Relaxed structures from a DFT study of the etch step (*O)SiF3 + CHF3(g) → *OCHF2 + SiF4(g) (CHF3 breaking the last Si-O back bond; once the site has reacted with 2 HF) on α-cristobalite SiO2(101) with 4.9 F per nm²

They can include metastable forms, forms that only their symmetry keeps from distorting, and reference structures, such as a clean host or a free molecule. Many lattices were held, and may come from another functional. Learned potentials proposed many of the starting structures, and made any amorphous part.

A slab (1 C, 9 F, 11 H, 56 O and 31 Si atoms), relaxed in r2SCAN+rVV10 with the first 40 atoms held:
108
Lattice="12.8567 0 0 -2.0524 12.6918 0 0 0 25" pbc="T T F"
H 7.08 2.814 6
H 3.353 5.987 6
H -0.375 9.16 6
H 8.755 12.333 6
H 1.73 0.184 6.474
H 10.859 3.357 6.474
H 7.132 6.53 6.474
H 3.405 9.703 6.474
O 5.86 1.102 7.332
O 2.133 4.275 7.332
O 11.262 7.448 7.332
O 7.535 10.621 7.332
Si 6.589 2.542 7.355
Si 2.862 5.715 7.355
Si -0.866 8.888 7.355
Si 8.264 12.061 7.355
Si 2.254 0.295 7.843
O 9.267 0.518 7.774
Si 11.383 3.467 7.843
O 5.539 3.691 7.774
Si 7.656 6.64 7.843
O 1.812 6.864 7.774
Si 3.929 9.813 7.843
O 10.941 10.037 7.774
O 0 2.816 7.898
O 9.129 5.989 7.898
O 5.402 9.162 7.898
O 1.675 12.335 7.898
Si 5.232 0.017 8.345
O 2.383 1.84 8.29
Si 1.505 3.19 8.345
O 11.512 5.013 8.29
Si 10.634 6.363 8.345
O 7.785 8.186 8.29
Si 6.907 9.536 8.345
O 4.058 11.358 8.29
O 7.806 2.577 8.414
O 4.078 5.75 8.414
O 0.351 8.923 8.414
O 9.481 12.096 8.414
Si 9.103 1.718 8.843
Si 5.377 4.893 8.845
Si 1.65 8.065 8.845
Si 10.779 11.238 8.846
O 10.407 2.672 8.871
O 6.681 5.847 8.866
O 2.955 9.019 8.865
O -0.775 12.194 8.864
O 5.271 0.617 9.849
O 1.534 3.852 9.819
O 10.66 7.019 9.823
O 6.978 10.147 9.833
O 8.895 1.107 10.334
O 5.178 4.299 10.33
O 1.445 7.47 10.329
O 10.572 10.654 10.334
H 5.463 11.964 11.035
Si 4.601 0.42 11.318
O 0.211 2.206 11.329
Si 0.96 3.637 11.31
O 9.231 5.443 11.318
Si 10.054 6.835 11.306
Si 6.306 9.955 11.291
O 1.735 11.707 11.278
O 5.54 8.536 11.364
O 5.213 11.142 11.479
O 3.587 1.655 11.597
O -0.082 4.816 11.671
O 9.054 8.049 11.659
Si 9.54 1.396 11.794
Si 5.755 4.489 11.829
Si 2.016 7.684 11.828
Si -1.716 10.859 11.835
O 10.987 0.703 11.888
O 7.228 3.832 11.947
O 3.472 7.003 11.962
O -0.278 10.142 11.977
O 9.688 2.973 12.094
O 5.892 6.055 12.204
O 2.166 9.253 12.176
O -1.519 12.425 12.183
Si 12.501 1.065 12.307
Si 8.739 4.263 12.287
Si 4.989 7.381 12.341
Si 1.243 10.566 12.303
O 2.16 3.69 12.386
O 11.247 6.82 12.391
O 7.475 10.017 12.403
O 5.676 0.49 12.515
H 4.233 12.438 12.621
Si 3.453 2.79 12.74
O 8.502 0.68 12.816
O 4.759 3.728 12.836
Si -0.283 5.986 12.77
O 0.994 6.962 12.841
Si 8.816 9.202 12.771
O 10.085 10.189 12.85
F 12.553 1.594 13.786
F 8.842 4.736 13.784
F 5.071 7.901 13.822
F 1.346 11.116 13.773
C 8.284 0.926 14.141
F 3.237 2.126 14.144
F -0.482 5.344 14.186
F 8.631 8.534 14.177
H 7.553 1.723 14.31
F 5.782 12.478 14.699
F 9.454 1.254 14.751

A slab (1 C, 9 F, 11 H, 56 O and 31 Si atoms), relaxed in r2SCAN+rVV10 with the first 40 atoms held:
108
Lattice="12.8567 0 0 -2.0524 12.6918 0 0 0 25" pbc="T T F"
H 7.08 2.814 6
H 3.353 5.987 6
H -0.375 9.16 6
H 8.755 12.333 6
H 1.73 0.184 6.474
H 10.859 3.357 6.474
H 7.132 6.53 6.474
H 3.405 9.703 6.474
O 5.86 1.102 7.332
O 2.133 4.275 7.332
O 11.262 7.448 7.332
O 7.535 10.621 7.332
Si 6.589 2.542 7.355
Si 2.862 5.715 7.355
Si -0.866 8.888 7.355
Si 8.264 12.061 7.355
Si 2.254 0.294 7.843
O 9.266 0.518 7.774
Si 11.383 3.467 7.843
O 5.539 3.691 7.774
Si 7.656 6.64 7.843
O 1.812 6.864 7.774
Si 3.929 9.813 7.843
O 10.942 10.037 7.774
O 0 2.816 7.898
O 9.129 5.989 7.898
O 5.402 9.162 7.898
O 1.675 12.335 7.898
Si 5.232 0.017 8.345
O 2.383 1.84 8.29
Si 1.505 3.19 8.345
O 11.512 5.013 8.29
Si 10.634 6.363 8.345
O 7.785 8.186 8.29
Si 6.907 9.536 8.345
O 4.058 11.358 8.29
O 7.806 2.577 8.414
O 4.078 5.75 8.414
O 0.351 8.923 8.414
O 9.48 12.096 8.414
Si 9.101 1.719 8.843
Si 5.377 4.891 8.847
Si 1.651 8.066 8.844
Si 10.78 11.238 8.846
O 10.408 2.671 8.872
O 6.684 5.843 8.867
O 2.956 9.018 8.868
O -0.775 12.196 8.868
O 5.262 0.648 9.831
O 1.552 3.842 9.823
O 10.668 6.992 9.835
O 6.923 10.183 9.826
O 8.894 1.133 10.339
O 5.181 4.292 10.333
O 1.45 7.467 10.329
O 10.586 10.642 10.332
O 5.843 8.264 11.221
Si 4.705 0.365 11.323
O 0.358 2.091 11.323
Si 1.045 3.552 11.325
Si 10.159 6.716 11.34
Si 6.391 9.793 11.3
O 1.942 11.599 11.306
O 9.438 5.267 11.356
O 3.575 1.465 11.711
O 5.19 10.797 11.707
O 11.079 0.632 11.762
Si 9.609 1.273 11.771
O 7.31 3.753 11.827
Si 5.816 4.371 11.819
O -0.036 4.669 11.757
O 3.587 6.965 11.809
Si 2.106 7.608 11.801
O 9.103 7.852 11.776
Si -1.639 10.775 11.816
O -0.174 10.099 11.867
H 6.767 0.29 12.221
O 2.232 9.154 12.245
O -1.466 12.325 12.245
Si 12.568 0.976 12.279
O 9.707 2.807 12.264
Si 8.797 4.14 12.303
O 5.926 5.898 12.329
Si 5.103 7.274 12.252
Si 1.334 10.488 12.294
O 5.857 0.537 12.434
O 2.274 3.627 12.367
O 11.401 6.769 12.368
O 7.603 9.91 12.366
H 5.036 10.899 12.655
O 8.64 0.416 12.779
Si 3.515 2.676 12.776
O 4.874 3.533 12.814
Si -0.169 5.898 12.797
O 1.159 6.803 12.827
Si 8.914 9.085 12.805
O 10.219 10.026 12.832
F 12.515 1.536 13.75
F 5.11 7.963 13.673
F 8.777 4.668 13.787
F 1.346 11.047 13.766
C 8.775 0.162 14.112
F 3.263 2.113 14.219
F -0.397 5.34 14.245
F 8.7 8.528 14.257
F 5.875 11.838 14.413
F 7.977 12.426 14.392
H 8.538 1.021 14.747

A slab (1 C, 9 F, 11 H, 56 O and 31 Si atoms), relaxed in r2SCAN+rVV10 with the first 40 atoms held:
108
Lattice="12.8567 0 0 -2.0524 12.6918 0 0 0 25" pbc="T T F"
H 7.08 2.814 6
H 3.353 5.987 6
H -0.375 9.16 6
H 8.755 12.333 6
H 1.73 0.184 6.474
H 10.859 3.357 6.474
H 7.132 6.53 6.474
H 3.405 9.703 6.474
O 5.86 1.102 7.332
O 2.133 4.275 7.332
O 11.262 7.448 7.332
O 7.535 10.621 7.332
Si 6.589 2.542 7.355
Si 2.862 5.715 7.355
Si -0.866 8.888 7.355
Si 8.264 12.061 7.355
Si 2.254 0.295 7.843
O 9.267 0.518 7.774
Si 11.383 3.467 7.843
O 5.539 3.691 7.774
Si 7.656 6.64 7.843
O 1.812 6.864 7.774
Si 3.929 9.813 7.843
O 10.941 10.037 7.774
O 0 2.816 7.898
O 9.129 5.989 7.898
O 5.402 9.162 7.898
O 1.675 12.335 7.898
Si 5.232 0.017 8.345
O 2.383 1.84 8.29
Si 1.505 3.19 8.345
O 11.512 5.013 8.29
Si 10.634 6.363 8.345
O 7.785 8.186 8.29
Si 6.907 9.536 8.345
O 4.058 11.358 8.29
O 7.806 2.577 8.414
O 4.078 5.75 8.414
O 0.351 8.923 8.414
O 9.481 12.096 8.414
Si 9.101 1.719 8.842
Si 5.377 4.891 8.847
Si 1.651 8.066 8.845
Si 10.78 11.238 8.846
O 10.408 2.671 8.871
O 6.684 5.843 8.867
O 2.955 9.018 8.867
O -0.775 12.195 8.867
O 5.262 0.648 9.83
O 1.55 3.844 9.822
O 10.666 6.991 9.835
O 6.923 10.182 9.826
O 8.891 1.133 10.338
O 5.182 4.291 10.332
O 1.453 7.469 10.331
O 10.587 10.642 10.332
O 5.836 8.268 11.222
Si 4.704 0.369 11.323
O 0.357 2.095 11.325
Si 1.043 3.557 11.324
Si 10.153 6.719 11.339
Si 6.388 9.795 11.299
O 1.941 11.603 11.309
O 9.429 5.272 11.356
O 3.573 1.471 11.704
O 5.189 10.805 11.703
O 11.082 0.634 11.753
Si 9.612 1.275 11.766
O 7.308 3.749 11.829
Si 5.815 4.371 11.819
O -0.04 4.674 11.754
O 3.585 6.966 11.821
Si 2.105 7.611 11.805
O 9.1 7.857 11.774
Si -1.64 10.777 11.817
O -0.176 10.1 11.872
H 6.766 0.299 12.228
O 2.231 9.157 12.248
O -1.465 12.327 12.244
Si 12.568 0.977 12.278
O 9.71 2.81 12.255
Si 8.795 4.139 12.302
O 5.93 5.9 12.324
Si 5.104 7.274 12.256
Si 1.332 10.492 12.297
O 5.855 0.544 12.435
O 2.271 3.632 12.366
O 11.394 6.77 12.37
O 7.597 9.91 12.366
H 5.025 10.903 12.649
O 8.653 0.42 12.784
Si 3.511 2.68 12.772
O 4.869 3.538 12.814
Si -0.175 5.901 12.796
O 1.152 6.808 12.828
Si 8.91 9.089 12.804
O 10.216 10.029 12.832
F 12.507 1.534 13.749
F 5.12 7.959 13.678
F 8.777 4.662 13.787
F 1.342 11.052 13.768
C 8.823 0.129 14.106
F 3.254 2.112 14.212
F -0.403 5.337 14.242
F 8.698 8.53 14.256
F 8 12.299 14.329
F 5.863 11.86 14.419
H 8.676 0.987 14.769
